Relaxed structures: amorphous P14Se47Te39

A learned potential made each cell by melting and quenching, and DFT then relaxed it at 0 K.

A cell of the glass, with its volume free (P14Se47Te39), relaxed in r2SCAN+rVV10:
100
Lattice="14.7194 0 0 0 14.7194 0 0 0 14.7194" pbc="T T T"
Te 4.54 3.203 0.159
Te 13.03 4.708 0.228
Se 9.685 5.483 0.527
Se 11.513 0.196 0.79
P 9.939 1.909 0.849
Te 0.442 10.688 0.773
Se 8.036 0.648 0.884
Te 3.954 0.695 0.92
Te 5.46 6.487 1.16
Se 1.202 7.677 1.234
Te 0.944 0.678 1.265
Se 12.347 8.163 1.588
Se 2.663 11.54 1.638
Te 3.953 8.758 1.808
Se 10.132 11.263 1.916
P 13.12 0.991 2.199
Te 6.147 10.408 2.504
Se 12.768 3.113 2.628
Te 4.052 4.688 2.697
P 10.752 9.443 2.703
P 9.969 6.008 2.847
Se 14.031 11.778 2.93
Se 8.95 8.031 2.953
P 7.511 1.089 3.098
Se 8.052 4.813 3.313
Se 6.362 13.799 3.272
Se 1.205 2.33 3.371
Te 0.637 6.615 3.495
Se 9.6 0.484 3.907
Te 3.547 1.588 4.117
Te 1.562 12.186 4.106
Se 12.846 14.429 4.139
Se 11.958 9.429 4.548
Te 4.93 6.064 5.044
Te 6.402 9.74 5.153
Te 0.484 8.581 5.347
P 8.384 4.149 5.445
Se 10.616 3.521 5.599
Te 13.756 4.453 5.819
Te 5.877 14.008 5.779
Se 6.77 2.891 5.927
P 12.746 1.113 5.952
P 9.172 0.65 6.188
Se 2.991 5.148 6.386
Te 4.16 10.794 6.362
Te 10.02 8.976 6.499
Se 12.417 6.45 6.592
Se 8.195 13.316 6.606
Te 3.394 2.637 6.682
Se 2.753 8.61 6.698
Te 0.001 12.559 6.663
Se 8.581 5.953 6.84
Se 11.18 14.623 7.095
Se 14.459 0.521 7.308
P 10.68 5.087 7.283
Se 10.829 11.177 7.469
Te 0.15 3.401 8.253
Te 13.137 10.346 8.327
Se 1.768 12.036 8.434
Se 8.539 8.55 8.843
Se 6.089 3.909 9.128
Te 7.829 11.043 9.184
Se 5.445 0.08 9.261
Se 10.844 4.402 9.279
Te 1.462 9.425 9.318
Se 3.168 0.728 9.521
Se 12.332 8.248 9.737
Se 8.677 1.395 9.772
Te 13.81 5.342 9.916
P 6.537 1.903 10.056
Se 5.056 6.933 10.102
Te 1.705 6.326 10.202
Se 5.615 10.784 10.348
Se 11.725 0.973 10.441
Te 10.373 9.25 10.967
Te 0.259 1.152 11.057
P 5.237 4.756 11.122
Te 11.06 13.345 11.097
Te 8.275 13.823 11.225
P 6.799 7.604 11.415
Te 0.008 13.11 11.413
Se 0.189 9.85 11.617
Te 2.943 1.537 11.964
Se 5.986 2.119 12.163
Se 7.085 5.487 12.285
Te 3.001 12.745 12.463
Te 12.098 2.478 12.58
P 6.359 10.77 12.555
Se 8.431 11.25 12.877
Se 12.846 6.677 13.049
Te 2.299 10.062 13.027
Te 2.067 6.355 13.068
Se 9.657 2.392 13.333
Se 5.839 8.672 13.285
Se 11.765 10.116 13.256
Se 5.23 12.219 13.808
Te 1.028 4.071 14.11
Se 9.395 7.54 14.229
P 11.626 8.139 14.15
Te 14.093 13.137 14.153

A cell of the glass, with its volume free (P14Se47Te39), relaxed in r2SCAN+rVV10:
100
Lattice="14.7682 0 0 0 14.7682 0 0 0 14.7682" pbc="T T T"
Se 6.938 7.195 0.313
Se 0.419 7.104 0.418
Se 5.542 13.323 0.364
Te 11.305 13.651 0.608
Te 4.836 5.728 0.693
Se 7.882 13.113 0.804
Te 1.293 13.815 0.918
P 0.48 9.291 1.11
Te 7.737 3.241 1.252
Se 12.614 3.217 1.282
Se 2.742 9.462 1.341
P 10.052 5.718 1.421
Se 11.756 7.29 1.577
Se 9.316 9.83 1.605
Te 0.877 1.487 1.998
Te 3.258 3.026 2.1
Se 5.607 10.823 2.144
P 7.854 11.294 2.242
Se 4.784 14.627 2.193
P 11.054 4.091 2.649
Se 13.847 9.72 2.678
Te 3.851 7.653 2.93
Se 9.511 2.504 3.14
Se 1.805 4.915 3.074
Se 8.661 6.423 3.098
Se 11.435 12.977 3.079
Se 3.174 13.234 3.291
P 13.136 14.39 3.616
Se 5.668 9.226 3.907
Se 8.258 11.726 4.344
Se 11.946 4.843 4.448
Te 14.508 7.512 4.422
Te 9.81 8.259 4.462
Te 7.317 14.424 4.545
Se 14.605 12.974 4.713
Te 6.466 2.501 4.946
Te 3.199 0.408 5.088
Se 11.986 0.698 5.243
P 1.862 4.146 5.267
Te 1.646 9.254 5.445
Te 13.535 2.695 5.68
Te 8.656 3.798 6.172
Se 0.346 5.528 6.218
Se 3.787 4.922 6.285
Te 11.904 10.442 6.533
P 3.155 13.109 6.535
Se 5.354 12.453 6.684
Te 8.988 14.494 6.713
Te 9.833 6.994 6.926
Te 13.667 12.591 7.042
Te 4.655 2.65 7.08
Te 7.153 7.784 7.236
Se 0.457 1.34 7.265
Te 9.534 11.119 7.716
Te 0.673 9.695 7.932
Se 4.57 10.825 8.285
Se 7.75 4.053 8.514
Se 2.658 13.9 8.666
Te 7.046 14.725 8.693
Se 1.8 7.5 8.9
Se 0.17 2.942 8.976
Te 12.67 7.349 9.196
Se 12.053 1.38 9.44
Se 2.394 3.45 9.585
Se 6.893 7.571 9.733
Se 9.68 9.467 9.694
P 4.341 12.654 9.65
Te 11.53 5 9.874
P 10.74 14.284 9.891
Te 8.494 1.985 9.958
Te 5.207 5.593 10.086
P 13.837 0.201 10.211
P 3.192 8.75 10.211
Se 12.67 12.998 10.301
Se 4.748 1.398 11.128
P 2.467 1.735 11.124
Te 9.53 11.544 11.244
Te 14.565 7.405 11.256
Se 1.683 9.964 11.441
Te 6.692 11.567 11.558
Te 9.466 5.22 11.836
Te 3.428 11.886 11.849
Te 3.727 7.006 11.929
Se 9.976 14.625 11.977
Te 14.62 3.443 12.7
Te 13.486 0.784 12.807
P 7.071 7.719 12.827
Se 9.418 7.657 12.778
Se 12.637 8.152 12.944
Se 2.245 2.801 13.149
Se 0.802 14.177 13.07
Te 5.552 1.766 13.528
Se 6.602 9.868 13.486
Se 6.264 4.205 13.626
Se 9.681 10.569 13.759
Se 11.265 3.771 14.017
Te 9.359 2.078 14.055
Te 12.138 11.285 14.213
Se 0.512 10.858 14.396
P 13.041 6.592 14.543

A cell of the glass, with its volume free (P14Se47Te39), relaxed in r2SCAN+rVV10:
100
Lattice="14.6912 0 0 0 14.6912 0 0 0 14.6912" pbc="T T T"
Se 4.744 2.608 0.061
Se 12.735 10.774 0.089
Se 5.225 10.066 0.166
Te 6.437 7.171 0.259
Se 7.362 4.726 0.64
Se 10.071 1.377 0.792
Se 12.584 7.487 0.8
P 3.225 6.034 0.884
Se 8.785 8.071 0.865
P 8.172 10.19 1.494
Se 7.876 13.335 1.488
Te 2.008 8.101 1.623
Se 13.438 14.329 2.149
Se 14.368 10.431 2.173
P 4.962 10.366 2.288
Te 12.075 3.604 2.399
Se 2.79 0.927 2.462
Te 14.322 2.028 2.491
Se 10.192 10.366 2.546
Te 2.15 13.101 2.579
P 6.293 4.565 2.697
Te 10.055 12.992 2.757
Te 3.017 4.497 2.887
Se 4.621 12.457 3.114
Se 3.502 8.994 3.434
Se 6.866 10.001 3.436
Se 6.42 0.969 3.533
Se 7.547 3.018 3.808
Se 0.728 5.136 3.834
Se 6.869 6.339 3.868
Te 9.653 6.402 4.318
Te 12.678 7.031 4.3
P 14.435 10.508 4.389
Te 4.109 1.259 4.631
Se 11.612 3.684 5.041
Se 14.25 12.427 5.371
Se 11.822 1.37 5.545
Te 9.241 8.98 5.514
Te 1.338 6.98 5.555
Se 13.016 9.198 5.601
Te 11.345 12.566 5.899
Te 8.524 12.087 6.187
Se 1.023 2.196 6.282
Se 3.586 6.205 6.342
Se 7.864 2.753 6.961
Te 5.067 9.759 7.241
Te 7.918 5.387 7.371
Te 13.406 1.561 7.493
Se 7.875 8.348 7.62
Se 2.697 10.616 7.651
P 2.363 1.338 7.914
Se 4.1 2.762 7.918
P 3.066 12.86 7.946
Te 10.983 5.393 8.123
Se 13.651 5.004 8.409
Se 0.848 13.275 8.421
Te 6.456 14.373 8.384
Te 2.901 5.042 8.507
Te 12.003 12.095 8.711
Se 8.171 12.411 8.727
Te 9.855 9.868 8.979
Te 14.203 10.478 9.133
Se 1.579 7.711 9.223
Te 8.106 1.825 9.348
Se 6.318 5.286 9.385
Te 10.65 0.768 9.537
P 14.379 6.737 9.641
Se 1.169 1.88 9.796
Se 12.81 8.321 9.87
Te 6.043 9.959 9.86
Te 4.171 13.098 10.251
P 0.965 14.379 10.519
Te 10.516 6.13 10.739
Se 13.462 14.458 10.895
Te 4.16 9.026 11.529
Te 2.382 11.268 11.473
Se 4.506 1.75 11.557
Se 14.474 5.554 11.592
Te 9.39 9.79 11.708
Te 6.77 6.528 11.766
Te 11.648 2.402 11.955
Te 9.361 3.923 11.989
Se 4.648 5.212 12.249
Te 7.975 12.168 12.151
P 1.35 6.799 12.692
P 5.762 3.261 12.805
Te 13.553 12.417 12.765
Se 7.313 0.419 13.109
Se 0.431 8.846 13.205
Se 10.255 13.081 13.346
P 3.54 1.109 13.512
Se 1.455 1.226 13.64
P 12.835 8.8 13.661
Se 12.692 3.922 14.134
Se 4.443 13.69 14.065
Te 11.016 5.826 14.276
Te 2.304 12.39 14.304
Te 12.467 14.571 14.419
Se 1.278 5.374 14.513
P 8.89 14.541 14.466

A cell of the glass, with its volume free (P14Se47Te39), relaxed in r2SCAN+rVV10:
100
Lattice="14.6289 0 0 0 14.6289 0 0 0 14.6289" pbc="T T T"
Se 5.206 5.231 0.087
Se 1.062 9.167 0.241
P 14.01 13.723 0.209
Te 4.079 2.454 0.438
P 8.4 5.955 0.605
Te 11.351 5.073 0.682
Se 13.737 4.059 0.769
Te 10.24 12.959 0.836
Se 5.899 13.461 1.138
Te 8.983 9.697 1.387
Se 6.94 4.488 1.594
Se 2.177 5.506 1.614
Se 4.582 11.71 1.867
Te 2.394 0.725 1.973
Se 7.722 7.567 2.044
P 0.988 8.363 2.411
P 13.833 13.59 2.486
Te 8.134 13.863 2.504
P 0.15 4.997 2.583
Se 4.42 8.292 2.616
Se 12.795 0.996 2.668
Te 11.969 11.893 2.683
Se 10.23 4.177 2.874
Se 13.814 7.126 2.88
P 2.701 7.154 3.234
Se 0.924 10.284 3.562
Se 3.328 1.967 4.076
Te 7.648 11.346 4.099
Se 3.285 12.94 4.365
Se 10.18 7.925 4.824
P 12.573 0.66 4.926
Te 11.312 5.364 4.873
Se 7.497 4.612 5.196
Se 6.667 9.044 5.267
Se 10.432 14.522 5.312
P 3.742 0.13 5.446
Te 6.238 0.598 5.418
P 0.356 2.888 5.486
Te 5.396 5.834 5.626
Se 13.115 9.105 5.627
Se 14.064 13.955 5.628
Se 0.543 5.135 5.803
Se 12.634 2.745 5.872
Te 1.067 9.216 5.996
Te 4.077 10.628 6.304
Se 9.551 1.796 6.422
Te 7.478 12.972 6.428
Se 10.344 11.069 6.586
P 9.789 8.868 6.809
Te 3.868 3.815 6.854
P 12.72 7.359 7.006
Se 7.613 8.715 7.413
Te 8.877 4.816 7.49
Se 0.993 2.216 7.553
Te 1.916 11.816 7.651
Se 4.176 8.514 7.904
Te 5.932 2.203 8.148
Te 0.298 4.781 8.419
Se 14.441 7.579 8.445
Te 3.922 13.684 8.395
Se 10.978 8.043 8.492
Se 14.192 13.81 8.817
Te 10.22 0.86 8.851
Se 7.21 5.831 9.04
Te 10.593 11.833 9.045
Te 13.291 11.494 9.575
Te 7.664 0.211 9.706
Te 3.28 4.968 9.662
P 10.831 3.149 9.903
P 4.035 9.708 9.853
Te 7.034 10.956 9.924
Te 2.968 0.923 10.168
Te 5.84 4.063 10.453
Te 12.941 2.024 10.702
Se 2.329 8.507 10.82
Se 5.913 8.943 10.959
Te 0.696 14.273 11.158
Se 14.466 4 11.358
Te 9.039 3.584 11.581
Se 10.402 13.836 11.629
Se 6.141 12.739 11.658
Te 9.491 7.104 11.833
Se 1.109 10.28 11.798
Te 13.594 8.17 11.887
Te 12.022 5.786 12.014
P 12.537 13.893 12.166
Te 10.26 9.713 12.4
Te 2.67 5.593 12.496
Te 3.929 11.756 12.483
Se 5.507 1.448 13.056
Te 1.894 2.995 13.087
Se 7.158 6.278 13.336
Se 7.616 0.64 13.653
Se 8.093 10.2 13.663
Se 12.882 12.101 13.701
Se 9.174 2.417 13.837
Se 12.943 0.853 13.87
Se 1.475 13.558 14.349
Se 13.384 8.745 14.373
Te 4.576 9.963 14.522

A cell of the glass, with its volume free (P14Se47Te39), relaxed in r2SCAN+rVV10:
100
Lattice="14.7194 0 0 0 14.7194 0 0 0 14.7194" pbc="T T T"
Se 5.506 14.598 0.154
Se 13.384 8.352 0.498
Se 0.997 8.323 0.61
Se 7.352 6.804 0.664
Te 1.736 5.795 0.875
Se 4.102 6.707 0.869
Te 12.553 1.143 1.219
Se 6.986 2.8 1.202
Se 3.396 14.277 1.162
Te 0.556 2.269 1.281
Se 3.31 3.14 1.252
Se 0.299 12.529 1.286
Se 4.311 10.532 1.439
Se 7.539 11.75 1.744
Se 13.001 5.178 2.045
Se 10.674 9.145 2.301
P 12.888 9.452 2.447
Te 6.209 9.386 2.796
Te 9.832 12.03 2.798
Te 3.798 12.537 2.968
Te 13.465 12.256 3.242
Se 7.875 3.062 3.362
Se 9.664 14.649 3.441
Se 1.077 0.872 3.492
Te 8.409 6.83 3.48
Te 4.14 7.456 3.489
P 13.935 3.948 3.728
P 12.028 6.481 3.692
Te 13.334 0.379 3.912
Te 6.295 5.122 4.046
Te 1.5 5.096 4.104
Se 13.627 8.072 4.115
Te 3.988 2.647 4.467
Te 6.035 0.691 4.746
Se 3.232 10.548 5.241
Se 12.663 5.008 5.346
Te 9.833 10.882 5.567
Te 8.98 0.235 5.924
Se 9.272 6.761 6.099
Se 13.865 11.32 6.318
Te 2.55 12.789 6.292
Se 4.107 7.324 6.396
Te 7.462 12.1 6.359
Te 9.198 4.315 6.533
Se 6.581 9.552 6.7
Te 0.999 4.239 6.792
Se 11.264 13.629 6.856
Te 2.96 2.263 7.032
P 4.347 9.453 6.968
Te 4.898 14.108 7.007
Se 12.255 8.163 7.222
Se 14.695 0.486 7.348
Se 6.691 4.015 7.309
P 13.023 10.205 7.907
P 12.512 0.33 8.092
Se 11.682 2.272 8.282
Te 10.563 10.841 8.593
Se 7.531 0.629 8.675
Se 3.44 9.983 8.794
P 0.41 13.407 8.754
Se 4.056 5.745 9.039
P 7.063 2.686 9.101
Se 10.802 8.297 9.132
Te 1.583 6.562 9.198
Se 14.276 10.136 9.677
Se 13.066 13.779 9.905
Se 2.056 14.491 9.933
Se 5.071 12.34 10.05
Se 5.089 2.306 10.237
Te 7.203 9.208 10.306
Se 1.765 3.167 10.415
Se 8.704 3.602 10.387
P 3.694 4.116 10.596
P 2.917 12.514 10.729
Te 7.218 6.558 10.832
Se 8.042 12.609 10.876
Te 10.117 1.544 11.064
Te 13.813 7.698 11.175
P 6.213 13.801 11.448
Te 1.809 7.993 11.571
Se 9.666 6.383 11.966
Te 12.215 4.034 12.102
Te 10.433 8.738 12.38
Se 4.105 5.036 12.595
Se 0.234 11.454 12.7
Te 10.057 12.555 12.775
P 3.196 13.235 12.82
Te 13.133 1.444 12.925
Te 6.394 9.834 12.866
Se 13.921 5.67 13.02
Te 1.125 1.952 13.179
P 5.35 12.856 13.302
Te 4.396 2.643 13.737
Se 2.345 11.272 13.714
Te 9.687 1.629 13.792
P 13.76 12.938 14.087
Se 8.671 14.008 14.35
Te 8.128 4.604 14.437
Te 8.713 9.684 14.439
Se 11.959 11.682 14.51

A cell of the glass, with its volume free (P14Se47Te39), relaxed in r2SCAN+rVV10:
100
Lattice="14.7601 0 0 0 14.7601 0 0 0 14.7601" pbc="T T T"
Se 3.704 11.134 0.054
Se 6.1 14.039 0.148
Te 7.266 11.709 0.185
Te 13.359 6.074 0.518
P 1.58 10.901 0.581
Te 6.404 2.8 0.664
Se 10.067 3.478 0.728
Te 0.142 14.124 0.79
Se 11.176 12.458 0.967
Te 7.74 5.074 1.326
Te 3.842 13.871 1.432
Te 6.025 8.834 1.484
Se 10.02 7.744 1.61
Te 12.773 3.805 1.918
Se 5.315 6.339 1.995
Se 3.304 1.529 2.548
Se 0.506 3.282 2.847
Se 11.78 0.554 3.014
Se 6.577 1.747 3.012
Se 1.509 6.664 3.089
Se 8.468 0.437 3.218
Te 12.46 8.525 3.214
Te 8.188 8.85 3.168
Te 7.667 12.656 3.384
P 13.881 14.744 3.739
Se 13.673 12.41 3.809
Te 2.111 10.12 3.864
Te 5.049 13.226 4.019
P 0.865 4.922 4.276
P 1.136 12.525 4.312
Te 5.315 6.814 4.646
Te 2.48 0.417 4.748
Te 0.179 8.163 4.982
Se 8.932 4.235 5.107
Te 4.721 4.206 5.244
P 11.199 0.932 5.264
Se 10.571 13.526 5.388
Se 13.93 5.496 5.539
Te 10.97 8.076 5.461
Se 13.454 0.813 5.829
Se 2.274 4.425 5.989
Te 7.882 2.099 6.182
Se 3.408 10.294 6.155
Te 7.483 10.393 6.231
Se 10.043 10.346 6.365
Se 1.283 12.926 6.453
Te 10.946 4.554 6.566
Se 3.882 1.314 6.767
Te 5.819 14.396 7.03
Se 14.406 9.428 7.443
Se 5.037 7.125 7.538
Te 2.664 8.388 7.642
Te 13.326 11.692 7.748
Te 9.482 13.484 7.777
Te 6.838 8.741 8.409
Se 10.619 0.795 8.63
Te 9.56 5.423 8.791
Te 8.374 2.452 8.858
Se 10.304 7.98 8.932
Se 13.56 6.204 9.018
Se 14.172 0.527 9.215
Te 4.366 10.864 9.283
Se 6.4 4.444 9.426
P 11.696 10.772 9.518
Te 5.599 13.318 9.573
Te 0.194 2.867 9.73
P 4.548 3.277 9.807
Se 1.911 11.378 10.149
P 12.126 7.463 10.151
Te 12.47 4.078 10.377
P 2.132 13.604 10.375
Se 3.192 4.922 10.683
Se 13.08 9.407 10.782
Se 11.667 12.596 10.901
P 9.408 12.907 10.853
P 4.669 6.639 11.145
Se 14.757 13.981 11.097
Se 8.742 10.729 11.37
Se 5.301 2.021 11.626
Se 3.044 8.12 11.829
P 3.177 1.3 11.967
Se 11.497 6.365 12.02
Se 8.646 3.858 12.168
Te 8.088 6.376 12.206
Te 6.386 10.944 12.387
Se 3.258 13.826 12.384
Se 11.952 2.548 12.605
Se 9.119 14.299 12.643
Se 5.709 6.058 13.094
Te 0.285 5.22 13.256
P 10.555 4.095 13.395
Se 0.22 12.134 13.876
Se 2.964 2.105 14.085
P 2.971 7.878 14.12
Te 11.262 14.396 14.064
Te 0.441 1.741 14.22
Te 9.737 9.094 14.16
Te 12.068 10.528 14.33
Se 0.945 8.863 14.437
Se 2.481 5.687 14.479
